Relaxed structures from a DFT study of the aqueous equilibrium [Pb(H2O)6]²⁺ + C5H7O2⁻ ⇌ [Pb(C5H7O2)(H2O)3]⁺ + 3 H2O; ligand, in any protonation state: acetylacetonate

They can include metastable forms and fragments. Learned potentials proposed many of the starting structures.

A dissolved species (5 C, 13 H, 5 O and 1 Pb atoms, charge +1, singlet), relaxed in B3LYP-D4 in a continuum of water:
24
pbc="F F F"
Pb 0.796 0.863 2.003
C -3.365 -0.241 0.145
C -1.864 -0.109 0.225
O -1.403 0.27 1.355
C -1.097 -0.414 -0.92
C 0.304 -0.408 -1.046
C 0.922 -0.83 -2.354
O 1.136 -0.074 -0.13
H -3.704 -0.966 0.903
H -3.71 -0.563 -0.846
H -3.827 0.728 0.397
H -1.655 -0.722 -1.803
H 1.543 -0.006 -2.743
H 1.595 -1.685 -2.174
H 0.172 -1.109 -3.105
O 0.349 2.834 0.293
O 3.477 0.554 1.12
O 0.95 -1.713 2.495
H -0.183 3.541 0.692
H -0.206 2.483 -0.424
H 3.884 1.406 0.896
H 3.044 0.257 0.297
H 1.702 -1.933 3.069
H 1.139 -2.161 1.654

A dissolved species (5 C, 11 H, 4 O and 1 Pb atoms, charge +1, singlet), relaxed in B3LYP-D4 in a continuum of water:
21
pbc="F F F"
Pb -1.7 -1.064 -1.566
C 0.75 2.92 -1.306
C 0.073 1.663 -0.822
O -0.699 1.089 -1.664
C 0.321 1.222 0.496
C -0.274 0.136 1.163
C 0.071 -0.107 2.611
O -1.113 -0.693 0.657
H 1.416 3.36 -0.552
H 1.326 2.694 -2.218
H -0.02 3.658 -1.585
H 1.014 1.824 1.082
H 0.497 -1.118 2.715
H 0.782 0.631 3.004
H -0.853 -0.082 3.212
O -1.301 -3.521 -0.525
O 0.743 -1.629 -1.826
H -2.103 -4.068 -0.558
H -1.125 -3.4 0.422
H 1.279 -1.01 -1.302
H 0.914 -2.504 -1.437

A dissolved species (5 C, 7 H, 2 O and 1 Pb atoms, charge +1, singlet), relaxed in B3LYP-D4 in a continuum of water:
15
pbc="F F F"
Pb -1.408 -2.429 -1.816
C -1.331 -0.118 2.182
C -0.922 -0.485 0.781
O -1.591 -1.446 0.25
C 0.128 0.219 0.165
C 0.654 0.025 -1.125
C 1.783 0.899 -1.599
O 0.252 -0.856 -1.972
H -1.216 -1 2.833
H -0.743 0.714 2.586
H -2.401 0.149 2.187
H 0.588 1.011 0.756
H 1.472 1.422 -2.518
H 2.644 0.263 -1.865
H 2.09 1.634 -0.845

A dissolved species (5 C, 13 H, 5 O and 1 Pb atoms, charge +1, singlet), relaxed in B3LYP-D4 in a continuum of water:
24
pbc="F F F"
Pb -0.748 -0.34 -2.161
C 2.364 0.419 1.239
C 1.007 0.192 0.622
O 1.016 -0.098 -0.626
C -0.137 0.305 1.433
C -1.483 0.086 1.069
C -2.547 0.2 2.132
O -1.902 -0.217 -0.099
H 2.307 0.658 2.308
H 2.869 1.242 0.706
H 2.98 -0.484 1.097
H 0.041 0.561 2.477
H -2.14 0.489 3.11
H -3.066 -0.769 2.226
H -3.3 0.939 1.814
O -0.401 -2.795 -1.312
O -0.786 2.28 -1.682
O 1.884 -0.832 -3.123
H -0.816 -2.884 -0.438
H 2.139 -0.55 -2.224
H -0.485 2.416 -0.768
H 2.199 -0.123 -3.705
H -0.854 -3.45 -1.868
H -0.138 2.756 -2.227

A dissolved species with 12 outer waters (5 C, 37 H, 17 O and 1 Pb atoms, charge +1, singlet), relaxed in B3LYP-D4 in a continuum of water:
60
pbc="F F F"
Pb -0.508 1.127 1.093
C -4.643 0.414 -1.162
C -3.156 0.341 -0.926
O -2.727 0.915 0.133
C -2.349 -0.326 -1.87
C -0.95 -0.455 -1.869
C -0.289 -1.187 -3.009
O -0.153 0.008 -0.976
H -5.172 0.037 -0.272
H -4.957 -0.153 -2.047
H -4.933 1.47 -1.288
H -2.869 -0.776 -2.714
H 0.418 -0.509 -3.515
H 0.302 -2.025 -2.608
H -1.014 -1.567 -3.739
O -0.131 3.163 -0.561
O 2.245 1.022 1.24
O -0.77 -1.327 1.791
H -0.884 3.799 -0.45
H -0.065 2.941 -1.523
H 2.456 1.934 0.936
H 2.449 0.453 0.455
H 0.074 -1.589 2.236
H -0.807 -1.956 1.026
O -0.512 -3.281 -0.12
H -0.661 -4.054 0.473
H 0.464 -3.184 -0.158
O -3.933 3.098 1.194
H -3.571 2.24 0.855
H -3.794 3.07 2.152
O 2.284 -2.83 0.053
H 2.531 -2.012 -0.436
H 2.94 -3.499 -0.196
O -0.947 -5.333 1.685
H -0.61 -6.201 1.418
H -0.403 -5.076 2.473
O 3.209 -0.148 3.491
H 2.853 0.308 4.268
H 2.903 0.384 2.714
O 2.497 3.451 -0.028
H 1.519 3.538 -0.171
H 2.821 4.324 0.24
O 2.486 -0.362 -1.095
H 1.501 -0.251 -1.158
H 2.853 0.37 -1.637
O 0.58 -4.505 3.811
H 1 -3.671 3.484
H 0.025 -4.233 4.558
O -2.255 4.8 -0.14
H -2.878 4.246 0.396
H -2.046 5.564 0.418
O 0.441 2.589 -3.172
H 1.382 2.351 -2.999
H 0.041 1.788 -3.544
O 1.646 -2.267 2.689
H 1.982 -2.473 1.786
H 2.239 -1.565 3.052
O 3.042 2.061 -2.34
H 3.804 2.368 -2.855
H 3 2.641 -1.541

A dissolved species with 12 outer waters (5 C, 35 H, 16 O and 1 Pb atoms, charge +1, singlet), relaxed in B3LYP-D4 in a continuum of water:
57
pbc="F F F"
Pb -1.795 0.474 -0.22
C 0.47 4.571 -1.115
C -0.198 3.513 -0.275
O -0.796 2.586 -0.916
C -0.106 3.608 1.131
C -0.6 2.706 2.096
C -0.409 3.038 3.555
O -1.179 1.593 1.848
H 0.882 5.392 -0.514
H 1.287 4.099 -1.687
H -0.248 4.97 -1.849
H 0.39 4.498 1.518
H 0.261 2.288 4.007
H 0.016 4.037 3.707
H -1.376 2.962 4.075
O -1.569 -1.738 1.285
O 0.582 -0.112 -0.62
H -2.314 -2.355 1.139
H -1.491 -1.487 2.236
H 1.151 0.446 -0.022
H 0.76 -1.048 -0.346
O -0.357 1.981 -3.551
H 0.53 1.565 -3.484
H -0.509 2.339 -2.643
O -1.287 -2.733 -2.038
H -0.479 -2.655 -1.504
H -1.438 -1.832 -2.404
O -1.661 -5.871 0.48
H -2.222 -5.075 0.304
H -1.708 -6.006 1.438
O 1.849 -0.923 2.545
H 1.628 -1.578 1.849
H 2.05 -0.105 2.046
O -3.052 -3.578 -0.132
H -2.506 -3.243 -0.89
H -3.958 -3.656 -0.466
O -1.86 -0.192 -2.981
H -2.754 -0.068 -3.333
H -1.327 0.585 -3.304
O 2.233 1.39 0.912
H 1.728 2.197 1.116
H 2.865 1.653 0.194
O -0.747 -0.528 3.573
H -0.977 0.299 3.09
H 0.188 -0.685 3.305
O 0.887 -5.185 -0.281
H -0.028 -5.467 -0.026
H 0.93 -5.314 -1.241
O 0.855 -2.555 0.461
H 0.927 -3.497 0.166
H -0.065 -2.439 0.804
O 1.989 0.625 -2.863
H 1.475 0.226 -2.119
H 2.31 -0.12 -3.394
O 3.788 1.97 -1.253
H 3.776 2.91 -1.488
H 3.208 1.53 -1.921

A dissolved species with 12 outer waters (5 C, 39 H, 18 O and 1 Pb atoms, charge +1, singlet), relaxed in B3LYP-D4 in a continuum of water:
63
pbc="F F F"
Pb 0.278 0.285 -0.253
C -3.912 -1.902 -0.764
C -2.506 -1.493 -1.119
O -1.962 -0.631 -0.348
C -1.901 -2.055 -2.262
C -0.644 -1.742 -2.806
C -0.219 -2.401 -4.093
O 0.202 -0.915 -2.307
H -3.942 -2.231 0.286
H -4.295 -2.699 -1.413
H -4.57 -1.021 -0.848
H -2.494 -2.785 -2.811
H -0.065 -1.624 -4.86
H 0.751 -2.902 -3.941
H -0.956 -3.127 -4.458
O -0.949 2.37 -1.457
O 2.935 -0.283 -0.816
O 0.395 -1.91 1.196
H -0.771 3.012 -0.73
H -1.934 2.289 -1.502
H 3.396 0.443 -0.336
H 2.999 -0.105 -1.778
H 0.336 -1.433 2.065
H 1.335 -2.203 1.126
O -1.03 1.92 2.479
H -0.645 2.598 1.878
H -1.875 1.646 2.054
O 2.409 3.537 -0.282
H 2.914 2.828 0.176
H 2.19 3.184 -1.177
O -1.349 -4.022 0.849
H -0.728 -3.27 0.997
H -1.191 -4.619 1.594
O 0.375 -0.244 3.325
H -0.125 0.557 3.021
H 0.049 -0.454 4.23
O 1.517 2.711 -2.769
H 0.59 2.553 -2.493
H 1.842 1.839 -3.086
O 2.366 0.148 -3.464
H 2.657 -0.207 -4.317
H 1.546 -0.351 -3.21
O 3.086 -0.241 2.833
H 3.165 -1.048 2.283
H 2.124 -0.191 3.053
O -3.687 2.142 -1.355
H -4.124 3.007 -1.375
H -3.726 1.852 -0.414
O 3.076 -2.33 0.911
H 3.581 -3.129 0.7
H 3.158 -1.721 0.137
O -3.327 1.06 1.168
H -4.043 0.665 1.688
H -2.89 0.308 0.683
O 3.879 1.554 0.978
H 3.592 0.96 1.725
H 4.819 1.736 1.124
O -0.06 3.823 0.705
H -0.229 4.759 0.893
H 0.891 3.766 0.406
O -0.474 -0.911 5.876
H -1.404 -1.187 5.904
H -0.425 -0.164 6.495
